Relaxed structures from a DFT study of CH3CH2CH2CH3 adsorbed on Al/Sc-terminated Al3Sc(111)

They can include metastable forms and reference structures, such as a clean host or a free molecule. Learned potentials proposed many of the starting structures, and made any amorphous part.

A slab (Al48C4H10Sc16), relaxed in rev-vdW-DF2 with the first 32 atoms held:
78
Lattice="11.5808 0 0 -5.7904 10.0292 0 0 0 25" pbc="T T F"
Sc 0 0 6
Al 2.895 0 6
Sc 5.79 0 6
Al 8.686 0 6
Al -1.448 2.507 6
Al 1.448 2.507 6
Al 4.343 2.507 6
Al 7.238 2.507 6
Sc -2.895 5.015 6
Al 0 5.015 6
Sc 2.895 5.015 6
Al 5.79 5.015 6
Al -4.343 7.522 6
Al -1.448 7.522 6
Al 1.448 7.522 6
Al 4.343 7.522 6
Al 1.448 0.836 8.364
Al 4.343 0.836 8.364
Al 7.238 0.836 8.364
Al 10.133 0.836 8.364
Sc 0 3.343 8.364
Al 2.895 3.343 8.364
Sc 5.79 3.343 8.364
Al 8.686 3.343 8.364
Al -1.448 5.85 8.364
Al 1.448 5.85 8.364
Al 4.343 5.85 8.364
Al 7.238 5.85 8.364
Sc -2.895 8.358 8.364
Al 0 8.358 8.364
Sc 2.895 8.358 8.364
Al 5.79 8.358 8.364
Sc 2.89 1.675 10.713
Sc 8.685 1.674 10.713
Sc -0.002 6.686 10.715
Sc 5.787 6.689 10.718
Al -0.002 1.708 10.77
Al 5.787 1.694 10.781
Al -1.425 4.167 10.764
Al 1.416 4.164 10.77
Al 4.366 4.166 10.767
Al 7.204 4.164 10.771
Al -2.898 6.723 10.772
Al 2.893 6.724 10.774
Al -4.32 9.18 10.768
Al -1.47 9.184 10.784
Al 1.459 9.187 10.78
Al 4.31 9.178 10.773
Sc 0 0.002 13.059
Sc 5.792 0.002 13.148
Sc -2.895 5.016 13.057
Sc 2.894 5.016 13.059
Al -1.429 2.527 13.242
Al 4.357 2.54 13.211
Al 7.229 2.539 13.21
Al -0.006 4.989 13.241
Al 5.783 4.992 13.246
Al -4.325 7.541 13.244
Al -1.472 7.518 13.223
Al 1.475 7.533 13.221
Al -2.913 10.003 13.217
Al 2.905 9.999 13.211
Al 1.434 2.517 13.259
Al 4.331 7.529 13.263
H 6.306 0.711 15.331
H -0.533 9.283 15.594
C 5.81 0.07 16.105
H 3.965 1.186 16.18
H 1.777 8.837 16.373
H 5.833 2.849 16.518
C 4.81 0.957 16.854
C 1.118 9.486 16.97
H 7.538 0.231 17.433
C 5.419 2.265 17.357
H 4.386 0.382 17.696
H 0.68 8.877 17.776
H 4.664 2.889 17.855
H 6.233 2.09 18.076

A slab (Al48C4H10Sc16), relaxed in rev-vdW-DF2 with the first 32 atoms held:
78
Lattice="11.5808 0 0 -5.7904 10.0292 0 0 0 25" pbc="T T F"
Sc 0 0 6
Al 2.895 0 6
Sc 5.79 0 6
Al 8.686 0 6
Al -1.448 2.507 6
Al 1.448 2.507 6
Al 4.343 2.507 6
Al 7.238 2.507 6
Sc -2.895 5.015 6
Al 0 5.015 6
Sc 2.895 5.015 6
Al 5.79 5.015 6
Al -4.343 7.522 6
Al -1.448 7.522 6
Al 1.448 7.522 6
Al 4.343 7.522 6
Al 1.448 0.836 8.364
Al 4.343 0.836 8.364
Al 7.238 0.836 8.364
Al 10.133 0.836 8.364
Sc 0 3.343 8.364
Al 2.895 3.343 8.364
Sc 5.79 3.343 8.364
Al 8.686 3.343 8.364
Al -1.448 5.85 8.364
Al 1.448 5.85 8.364
Al 4.343 5.85 8.364
Al 7.238 5.85 8.364
Sc -2.895 8.358 8.364
Al 0 8.358 8.364
Sc 2.895 8.358 8.364
Al 5.79 8.358 8.364
Sc 2.894 1.674 10.714
Sc 8.679 1.674 10.713
Sc -0.005 6.688 10.717
Sc 5.787 6.687 10.715
Al -0.004 1.694 10.782
Al 5.787 1.708 10.77
Al -1.425 4.166 10.767
Al 1.413 4.163 10.771
Al 4.365 4.166 10.764
Al 7.205 4.163 10.77
Al -2.898 6.724 10.774
Al 2.891 6.723 10.771
Al -4.332 9.188 10.78
Al -1.482 9.177 10.773
Al 1.469 9.18 10.767
Al 4.32 9.185 10.783
Sc 5.788 0.001 13.057
Sc 2.894 5.015 13.057
Sc 8.683 5.015 13.059
Sc 11.579 0 13.152
Al -1.436 2.54 13.208
Al 1.439 2.535 13.216
Al 4.362 2.526 13.241
Al -0.008 4.99 13.245
Al 5.783 4.989 13.242
Al -4.313 7.531 13.217
Al 1.462 7.54 13.245
Al 4.312 7.516 13.217
Al -2.889 10.001 13.217
Al 2.874 10.002 13.214
Al 7.223 2.515 13.26
Al -1.46 7.529 13.262
H 0.323 0.805 15.36
H 5.416 9.167 15.532
C 11.55 0.035 16.093
H 9.497 0.694 16.156
H -3.832 9.215 16.365
H -0.659 2.723 16.623
C 10.357 0.632 16.846
C -4.633 9.669 16.966
C -0.944 2.019 17.423
H 1.583 0.51 17.486
H 4.269 9.965 17.649
H -4.943 8.935 17.728
H 9.746 2.425 17.923
H -0.128 2 18.16

A slab (Al48C4H10Sc16), relaxed in rev-vdW-DF2 with the first 32 atoms held:
78
Lattice="11.5808 0 0 -5.7904 10.0292 0 0 0 25" pbc="T T F"
Sc 0 0 6
Al 2.895 0 6
Sc 5.79 0 6
Al 8.686 0 6
Al -1.448 2.507 6
Al 1.448 2.507 6
Al 4.343 2.507 6
Al 7.238 2.507 6
Sc -2.895 5.015 6
Al 0 5.015 6
Sc 2.895 5.015 6
Al 5.79 5.015 6
Al -4.343 7.522 6
Al -1.448 7.522 6
Al 1.448 7.522 6
Al 4.343 7.522 6
Al 1.448 0.836 8.364
Al 4.343 0.836 8.364
Al 7.238 0.836 8.364
Al 10.133 0.836 8.364
Sc 0 3.343 8.364
Al 2.895 3.343 8.364
Sc 5.79 3.343 8.364
Al 8.686 3.343 8.364
Al -1.448 5.85 8.364
Al 1.448 5.85 8.364
Al 4.343 5.85 8.364
Al 7.238 5.85 8.364
Sc -2.895 8.358 8.364
Al 0 8.358 8.364
Sc 2.895 8.358 8.364
Al 5.79 8.358 8.364
Sc 2.889 1.675 10.714
Sc 8.684 1.674 10.715
Sc -0.003 6.686 10.714
Sc 5.786 6.689 10.718
Al -0.003 1.707 10.769
Al 5.786 1.697 10.785
Al -1.425 4.166 10.764
Al 1.415 4.163 10.77
Al 4.366 4.166 10.768
Al 7.204 4.164 10.771
Al -2.899 6.723 10.771
Al 2.892 6.723 10.772
Al -4.32 9.181 10.768
Al -1.47 9.185 10.783
Al 1.458 9.188 10.779
Al 4.309 9.177 10.773
Sc -0.001 0.002 13.058
Sc 5.791 0 13.149
Sc -2.896 5.015 13.057
Sc 2.893 5.015 13.059
Al -1.429 2.526 13.242
Al 4.357 2.535 13.223
Al 7.228 2.534 13.22
Al -0.007 4.989 13.244
Al 5.783 4.991 13.244
Al -4.326 7.541 13.245
Al -1.477 7.515 13.215
Al 1.479 7.529 13.209
Al -2.914 10.004 13.218
Al 2.903 9.999 13.214
Al 1.432 2.517 13.258
Al 4.331 7.529 13.263
H -0.449 9.299 15.354
H 6.316 0.782 15.583
C 0.019 9.977 16.114
H 1.921 8.961 16.19
H 3.995 1.127 16.381
H 0.147 7.207 16.573
C 1.071 9.157 16.867
C 4.691 0.52 16.98
C 0.536 7.828 17.398
H -1.685 9.753 17.463
H 1.47 9.768 17.696
H 5.107 1.164 17.771
H 1.328 7.254 17.9
H -0.28 7.972 18.121

A slab (Al48C4H10Sc16), relaxed in rev-vdW-DF2 with the first 32 atoms held:
78
Lattice="11.5808 0 0 -5.7904 10.0292 0 0 0 25" pbc="T T F"
Sc 0 0 6
Al 2.895 0 6
Sc 5.79 0 6
Al 8.686 0 6
Al -1.448 2.507 6
Al 1.448 2.507 6
Al 4.343 2.507 6
Al 7.238 2.507 6
Sc -2.895 5.015 6
Al 0 5.015 6
Sc 2.895 5.015 6
Al 5.79 5.015 6
Al -4.343 7.522 6
Al -1.448 7.522 6
Al 1.448 7.522 6
Al 4.343 7.522 6
Al 1.448 0.836 8.364
Al 4.343 0.836 8.364
Al 7.238 0.836 8.364
Al 10.133 0.836 8.364
Sc 0 3.343 8.364
Al 2.895 3.343 8.364
Sc 5.79 3.343 8.364
Al 8.686 3.343 8.364
Al -1.448 5.85 8.364
Al 1.448 5.85 8.364
Al 4.343 5.85 8.364
Al 7.238 5.85 8.364
Sc -2.895 8.358 8.364
Al 0 8.358 8.364
Sc 2.895 8.358 8.364
Al 5.79 8.358 8.364
Sc 2.89 1.671 10.713
Sc 8.68 1.675 10.718
Sc -0.005 6.688 10.716
Sc 5.789 6.691 10.712
Al -0.005 1.709 10.773
Al 5.786 1.71 10.773
Al -1.428 4.165 10.767
Al 1.425 4.168 10.785
Al 4.351 4.174 10.777
Al 7.203 4.163 10.772
Al -2.898 6.722 10.77
Al 2.893 6.71 10.784
Al -4.322 9.181 10.765
Al -1.481 9.177 10.769
Al 1.469 9.182 10.766
Al 4.307 9.178 10.773
Sc 5.787 0.001 13.058
Sc 11.579 0 13.056
Sc 8.682 5.016 13.058
Al -1.434 2.521 13.247
Al 1.422 2.505 13.232
Al 4.368 2.511 13.204
Al -0.025 4.98 13.212
Sc 2.89 5.016 13.15
Al 5.797 4.99 13.204
Al -4.326 7.542 13.244
Al 4.332 7.542 13.231
Al 1.464 7.561 13.205
Al -2.905 10.003 13.242
Al 2.889 10.008 13.246
Al 7.221 2.517 13.262
Al -1.464 7.53 13.259
H 3.559 4.462 15.347
H 2.17 5.611 15.553
C 2.933 5.011 16.096
H 4.163 6.782 16.183
H 1.543 3.352 16.357
H 5.691 4.814 16.585
C 3.861 5.962 16.858
C 2.22 3.974 16.96
C 5.113 5.276 17.404
H 2.936 3.301 17.455
H 1.622 4.468 17.741
H 3.293 6.431 17.68
H 5.772 5.995 17.91
H 4.866 4.484 18.127

A slab (Al48C4H10Sc16), relaxed in rev-vdW-DF2 with the first 32 atoms held:
78
Lattice="11.5808 0 0 -5.7904 10.0292 0 0 0 25" pbc="T T F"
Sc 0 0 6
Al 2.895 0 6
Sc 5.79 0 6
Al 8.686 0 6
Al -1.448 2.507 6
Al 1.448 2.507 6
Al 4.343 2.507 6
Al 7.238 2.507 6
Sc -2.895 5.015 6
Al 0 5.015 6
Sc 2.895 5.015 6
Al 5.79 5.015 6
Al -4.343 7.522 6
Al -1.448 7.522 6
Al 1.448 7.522 6
Al 4.343 7.522 6
Al 1.448 0.836 8.364
Al 4.343 0.836 8.364
Al 7.238 0.836 8.364
Al 10.133 0.836 8.364
Sc 0 3.343 8.364
Al 2.895 3.343 8.364
Sc 5.79 3.343 8.364
Al 8.686 3.343 8.364
Al -1.448 5.85 8.364
Al 1.448 5.85 8.364
Al 4.343 5.85 8.364
Al 7.238 5.85 8.364
Sc -2.895 8.358 8.364
Al 0 8.358 8.364
Sc 2.895 8.358 8.364
Al 5.79 8.358 8.364
Sc 2.89 1.674 10.715
Sc 8.684 1.676 10.713
Sc -0.005 6.685 10.713
Sc 5.785 6.689 10.718
Al -0.003 1.709 10.77
Al 5.789 1.694 10.783
Al -1.427 4.167 10.764
Al 1.414 4.163 10.77
Al 4.364 4.168 10.765
Al 7.203 4.164 10.773
Al -2.899 6.724 10.773
Al 2.891 6.724 10.773
Al -4.323 9.18 10.766
Al -1.469 9.182 10.784
Al 1.458 9.187 10.779
Al 4.308 9.178 10.773
Sc 11.577 0.002 13.058
Sc -2.897 5.015 13.056
Sc 2.892 5.017 13.058
Sc 5.785 0.002 13.15
Al -1.43 2.529 13.243
Al 4.36 2.549 13.2
Al 7.226 2.53 13.23
Al -0.01 4.988 13.242
Al 5.785 4.995 13.248
Al -4.328 7.536 13.246
Al -1.471 7.52 13.233
Al 1.469 7.528 13.214
Al -2.924 9.994 13.201
Al 2.902 10.005 13.209
Al 1.433 2.516 13.26
Al 4.325 7.531 13.261
H 4.987 0.363 15.349
H 0.842 9.648 15.54
C 5.762 0.038 16.091
H 6.816 1.918 16.182
H -0.91 8.089 16.348
H 4.382 2.433 16.593
C 6.213 1.285 16.856
C -0.639 8.967 16.954
C 5.051 2.11 17.408
H -1.551 9.312 17.463
H 6.887 0.976 17.675
H 0.077 8.639 17.723
H 5.413 3.013 17.919
H 4.447 1.539 18.129
